Relaxed surfaces of Fe9Co7 (Pm-3m)

Miller indices refer to the conventional cell with roughly a = 5.7 Å. A slab's termination, or an adsorbate's site, needn't be the most stable one. Unless it was free, the lattice is the bulk crystal's, which may come from another functional.

A (110) slab (21 Co and 27 Fe atoms, net moment 111.3 μB), relaxed in RPBE with the first 24 atoms held:
48
Lattice="5.7538 0 0 0 8.137 0 0 0 24.3128" pbc="T T F"
Fe 1.437 0 5.815
Fe 4.317 0 5.815
Fe 1.442 4.069 5.815
Fe 4.311 4.069 5.815
Co 0 2.039 5.932
Co 2.877 2.036 5.933
Co 0 6.098 5.932
Co 2.877 6.101 5.933
Fe 1.44 2.035 7.848
Fe 4.313 2.035 7.848
Fe 1.44 6.102 7.848
Fe 4.313 6.102 7.848
Fe 0 0 7.855
Co 2.877 0 7.86
Co 0 4.069 7.857
Co 2.877 4.069 7.856
Fe 1.439 0 9.891
Fe 4.314 0 9.891
Co 0 2.034 9.89
Co 2.877 2.034 9.89
Fe 1.439 4.069 9.889
Fe 4.314 4.069 9.889
Co 0 6.103 9.89
Co 2.877 6.103 9.89
Co 0 0 11.916
Co 2.877 0 11.92
Fe 1.439 2.032 11.915
Fe 4.314 2.032 11.915
Fe 0 4.069 11.904
Co 2.877 4.069 11.907
Fe 1.439 6.105 11.915
Fe 4.314 6.105 11.915
Co 2.877 2.033 13.941
Fe 1.435 4.069 13.943
Fe 4.319 4.069 13.943
Co 2.877 6.104 13.941
Fe 1.433 0 13.966
Fe 4.321 0 13.966
Co 0 2.026 13.95
Co 0 6.111 13.95
Co 2.877 0 15.872
Co 0 4.069 15.861
Co 2.877 4.069 15.855
Fe 0 0 15.992
Fe 1.452 2.05 15.973
Fe 4.302 2.05 15.973
Fe 1.452 6.087 15.973
Fe 4.302 6.087 15.973

A (110) slab with O added as an adsorbate (42 Co, 54 Fe and 1 O atoms, net moment 224.6 μB), relaxed in RPBE with the first 48 atoms held:
97
Lattice="5.7538 8.137 0 -5.7538 8.137 0 0 0 24.3128" pbc="T T F"
Fe -1.442 4.069 5.815
Fe 1.442 4.069 5.815
Fe -4.317 8.137 5.815
Fe -1.437 8.137 5.815
Fe 1.437 8.137 5.815
Fe 4.317 8.137 5.815
Fe -1.442 12.206 5.815
Fe 1.442 12.206 5.815
Co 0 2.039 5.932
Co -2.877 6.101 5.933
Co 0 6.098 5.932
Co 2.877 6.101 5.933
Co -2.877 10.173 5.933
Co 0 10.176 5.932
Co 2.877 10.173 5.933
Co 0 14.235 5.932
Fe -1.44 2.035 7.848
Fe 1.44 2.035 7.848
Fe -4.313 6.102 7.848
Fe -1.44 6.102 7.848
Fe 1.44 6.102 7.848
Fe 4.313 6.102 7.848
Fe -1.44 10.172 7.848
Fe 1.44 10.172 7.848
Fe 0 0 7.855
Co -2.877 4.069 7.856
Co 0 4.069 7.857
Co 2.877 4.069 7.856
Co -2.877 8.137 7.86
Fe 0 8.137 7.855
Co 2.877 8.137 7.86
Co 0 12.206 7.857
Co 0 2.034 9.89
Fe -1.439 4.069 9.889
Fe 1.439 4.069 9.889
Co -2.877 6.103 9.89
Co 0 6.103 9.89
Co 2.877 6.103 9.89
Fe -4.314 8.137 9.891
Fe -1.439 8.137 9.891
Fe 1.439 8.137 9.891
Fe 4.314 8.137 9.891
Co -2.877 10.171 9.89
Co 0 10.171 9.89
Co 2.877 10.171 9.89
Fe -1.439 12.206 9.889
Fe 1.439 12.206 9.889
Co 0 14.24 9.89
Co 0 0.001 11.923
Fe -1.438 2.033 11.918
Fe 1.438 2.033 11.918
Co -2.876 4.069 11.909
Fe 0 4.071 11.91
Co 2.876 4.069 11.909
Fe -4.314 6.106 11.922
Fe -1.444 6.107 11.918
Fe 1.444 6.107 11.918
Fe 4.314 6.106 11.922
Co -2.88 8.139 11.924
Co 0 8.136 11.917
Co 2.88 8.139 11.924
Fe -1.44 10.17 11.918
Fe 1.44 10.17 11.918
Fe 0 12.208 11.91
Fe -1.435 4.072 13.946
Fe 1.435 4.072 13.946
Co -2.881 10.173 13.943
Co 2.881 10.173 13.943
Fe -1.436 12.214 13.95
Fe 1.436 12.214 13.95
Co 0 2.021 13.965
Co -2.88 6.104 13.953
Co 0 6.117 13.951
Co 2.88 6.104 13.953
Fe -4.324 8.136 13.972
Fe -1.43 8.141 13.964
Fe 1.43 8.141 13.964
Fe 4.324 8.136 13.972
Co 0 10.169 13.953
Co 0 14.252 13.957
Co -2.873 4.079 15.857
Co 0 4.075 15.868
Co 2.873 4.079 15.857
Co -2.864 8.154 15.858
Co 2.864 8.154 15.858
Co 0 12.142 15.868
Fe -1.453 2.065 15.978
Fe 1.453 2.065 15.978
Fe -1.443 6.092 15.968
Fe 1.443 6.092 15.968
Fe 0 8.145 16.01
Fe -1.465 10.191 15.976
Fe 1.465 10.191 15.976
Fe 0 0.05 16.086
Fe -4.253 6.098 16.053
Fe 4.253 6.098 16.053
O 0 14.706 17.138

A (110) slab with O added as an adsorbate (42 Co, 54 Fe and 1 O atoms, net moment 224.3 μB), relaxed in RPBE with the first 48 atoms held:
97
Lattice="5.7538 8.137 0 -5.7538 8.137 0 0 0 24.3128" pbc="T T F"
Fe 0 0 5.813
Fe -4.302 6.087 5.828
Fe -1.452 6.087 5.828
Fe 1.452 6.087 5.828
Fe 4.302 6.087 5.828
Fe 0 8.137 5.813
Fe -4.302 10.187 5.828
Fe -1.452 10.187 5.828
Fe 1.452 10.187 5.828
Fe 4.302 10.187 5.828
Co -2.877 4.069 5.94
Co 0 4.069 5.935
Co 2.877 4.069 5.94
Co -2.877 8.137 5.932
Co 2.877 8.137 5.932
Co 0 12.206 5.935
Fe -4.32 8.137 7.84
Fe -1.434 8.137 7.84
Fe 1.434 8.137 7.84
Fe 4.32 8.137 7.84
Co 0 2.024 7.851
Fe -1.435 4.069 7.853
Fe 1.435 4.069 7.853
Co -2.877 6.105 7.861
Co 0 6.113 7.851
Co 2.877 6.105 7.861
Co -2.877 10.169 7.861
Co 0 10.161 7.851
Co 2.877 10.169 7.861
Fe -1.435 12.206 7.853
Fe 1.435 12.206 7.853
Co 0 14.25 7.851
Co 0 0 9.889
Co -2.877 4.069 9.889
Fe 0 4.069 9.889
Co 2.877 4.069 9.889
Fe -4.314 6.104 9.889
Fe -1.439 6.104 9.889
Fe 1.439 6.104 9.889
Fe 4.314 6.104 9.889
Co -2.877 8.137 9.889
Co 0 8.137 9.889
Co 2.877 8.137 9.889
Fe -4.314 10.17 9.889
Fe -1.439 10.17 9.889
Fe 1.439 10.17 9.889
Fe 4.314 10.17 9.889
Fe 0 12.206 9.889
Co -0.001 2.035 11.91
Fe -1.44 4.069 11.92
Fe 1.437 4.069 11.917
Co -2.877 6.102 11.917
Co -0.003 6.102 11.914
Co 2.877 6.103 11.907
Fe -4.316 8.137 11.923
Fe -1.438 8.137 11.923
Fe 1.435 8.136 11.919
Fe 4.319 8.136 11.919
Co -2.877 10.172 11.909
Co 0.001 10.172 11.91
Co 2.877 10.172 11.911
Fe -1.437 12.206 11.917
Fe 1.44 12.206 11.92
Co 0.003 14.239 11.914
Co -0.001 4.069 13.946
Co -2.877 8.14 13.945
Co 2.877 8.136 13.944
Co -2.877 12.202 13.944
Co 0.001 12.206 13.946
Fe 0.001 0.001 13.959
Co -2.877 4.072 13.955
Fe -4.306 6.103 13.971
Fe -1.448 6.103 13.971
Fe 1.443 6.102 13.95
Fe 4.311 6.102 13.95
Fe -0.001 8.138 13.959
Fe -4.316 10.169 13.95
Fe -1.438 10.169 13.95
Fe 1.441 10.17 13.955
Fe 4.313 10.17 13.955
Co 0.005 2.029 15.867
Co -2.877 6.038 15.938
Co 0.026 6.091 15.859
Co 2.877 6.097 15.873
Co -2.877 10.231 15.864
Co -0.005 10.166 15.867
Co 2.877 10.176 15.876
Co -0.026 14.228 15.859
Fe -1.433 4.056 15.981
Fe 1.439 4.068 15.983
Fe 1.444 8.141 15.984
Fe 4.309 8.141 15.984
Fe -1.439 12.205 15.983
Fe 1.433 12.193 15.981
Fe -4.35 8.128 16.057
Fe -1.404 8.128 16.057
O -2.878 7.581 17.118

A (110) slab (42 Co and 54 Fe atoms, net moment 224.9 μB), relaxed in RPBE with the first 48 atoms held:
96
Lattice="5.7538 8.137 0 -5.7538 8.137 0 0 0 24.3128" pbc="T T F"
Fe -1.442 4.069 5.815
Fe 1.442 4.069 5.815
Fe -4.317 8.137 5.815
Fe -1.437 8.137 5.815
Fe 1.437 8.137 5.815
Fe 4.317 8.137 5.815
Fe -1.442 12.206 5.815
Fe 1.442 12.206 5.815
Co 0 2.039 5.932
Co -2.877 6.101 5.933
Co 0 6.098 5.932
Co 2.877 6.101 5.933
Co -2.877 10.173 5.933
Co 0 10.176 5.932
Co 2.877 10.173 5.933
Co 0 14.235 5.932
Fe -1.44 2.035 7.848
Fe 1.44 2.035 7.848
Fe -4.313 6.102 7.848
Fe -1.44 6.102 7.848
Fe 1.44 6.102 7.848
Fe 4.313 6.102 7.848
Fe -1.44 10.172 7.848
Fe 1.44 10.172 7.848
Fe 0 0 7.855
Co -2.877 4.069 7.856
Co 0 4.069 7.857
Co 2.877 4.069 7.856
Co -2.877 8.137 7.86
Fe 0 8.137 7.855
Co 2.877 8.137 7.86
Co 0 12.206 7.857
Co 0 2.034 9.89
Fe -1.439 4.069 9.889
Fe 1.439 4.069 9.889
Co -2.877 6.103 9.89
Co 0 6.103 9.89
Co 2.877 6.103 9.89
Fe -4.314 8.137 9.891
Fe -1.439 8.137 9.891
Fe 1.439 8.137 9.891
Fe 4.314 8.137 9.891
Co -2.877 10.171 9.89
Co 0 10.171 9.89
Co 2.877 10.171 9.89
Fe -1.439 12.206 9.889
Fe 1.439 12.206 9.889
Co 0 14.24 9.89
Co 0 0.002 11.921
Co -2.877 4.07 11.912
Fe 0 4.07 11.912
Co 2.877 4.07 11.912
Fe -4.314 6.108 11.92
Fe -1.44 6.108 11.919
Fe 1.44 6.108 11.919
Fe 4.314 6.108 11.92
Co -2.877 8.139 11.924
Co 0 8.139 11.921
Co 2.877 8.139 11.924
Fe -4.314 10.17 11.919
Fe -1.439 10.171 11.92
Fe 1.439 10.171 11.92
Fe 4.314 10.17 11.919
Fe 0 12.207 11.913
Co -2.877 10.172 13.949
Co 2.877 10.172 13.949
Co 0 2.027 13.96
Fe -1.436 4.071 13.953
Fe 1.436 4.071 13.953
Co -2.877 6.107 13.95
Co 0 6.114 13.96
Co 2.877 6.107 13.95
Fe -4.32 8.139 13.972
Fe -1.433 8.14 13.971
Fe 1.433 8.14 13.971
Fe 4.32 8.139 13.972
Co 0 10.165 13.961
Fe -1.436 12.208 13.955
Fe 1.436 12.208 13.955
Co 0 14.251 13.959
Co -2.874 4.071 15.872
Co 0 4.072 15.876
Co 2.874 4.071 15.872
Co -2.877 8.139 15.885
Co 2.877 8.139 15.885
Co 0 12.205 15.878
Fe 0 0.002 16.02
Fe -4.299 6.088 15.984
Fe -1.452 6.091 15.982
Fe 1.452 6.091 15.982
Fe 4.299 6.088 15.984
Fe 0 8.141 16.016
Fe -4.302 10.189 15.981
Fe -1.455 10.19 15.982
Fe 1.455 10.19 15.982
Fe 4.302 10.189 15.981
